Crystal record: MoVF6Cl2 (Fm-3m)

The formula and the starting structure were drawn at random, so another structure may well be more stable.

How was it computed?
PBE: plane-wave DFT (GPAW), gave the structure
PET-OMat-S: machine-learned potential, relaxed for itself
LAK: meta-GGA DFT (VASP), at the PBE geometry

Computing times, on virtual CPUs of a shared server
Method | k-points | One run
PBE (GPAW) | 7×7×7 | 1.8 min on 8 CPUs
LAK (VASP) | 7×7×7 | not given
PET-OMat-S | n/a | under 1 s on 1 CPU
One run is the wall time to compute the 10-atom cell from scratch, at fixed geometry with those k-points, plus any analysis of its bands, orbitals and charges, which differs between methods.

The density of states is a broadened average over interpolated bands, and can be 20% or more from the value at the Fermi level itself. PBE often misses the gap of magnetic compounds like this one. Bulk MoVF6Cl2 was computed with parallel spins. At its relaxed geometry under PBE, one antiparallel start ends about 55 meV per magnetic atom lower, so the moment, gap and stability given are not the ground state's.

Where are the atoms?
The crystal is cubic (Fm-3m). Its primitive cell in extended XYZ format, in Å:
10
Lattice="0 4.0815 4.0815 4.0815 0 4.0815 4.0815 4.0815 0" pbc="T T T"
F 2.11 4.081 4.081
F 4.081 4.081 6.053
F 4.081 2.11 4.081
F 4.081 6.053 4.081
F 6.053 4.081 4.081
F 4.081 4.081 2.11
Cl 2.041 2.041 2.041
Cl 6.122 6.122 6.122
V 0 0 0
Mo 4.081 4.081 4.081

What does the calculation predict?
Property | Method and value
Formation energy (eV/atom) | PBE gives −1.689
Spin moment per atom (μB) | PBE gives 0.30, LAK gives 0.43
Volume per atom (Å³) | PBE gives 13.60, PET-OMat-S gives 14.20
Bulk modulus (GPa) | PET-OMat-S gives 91
Density of states at E_F (states/eV per atom) | PBE gives 1.12, LAK gives 1.45

It has no band gap in PBE, and the states at the Fermi level are mainly Cl p, Mo d and V d.

What is known of its stability?
At 0 K, PET-OMat-S finds no imaginary vibration in a supercell of 80 atoms.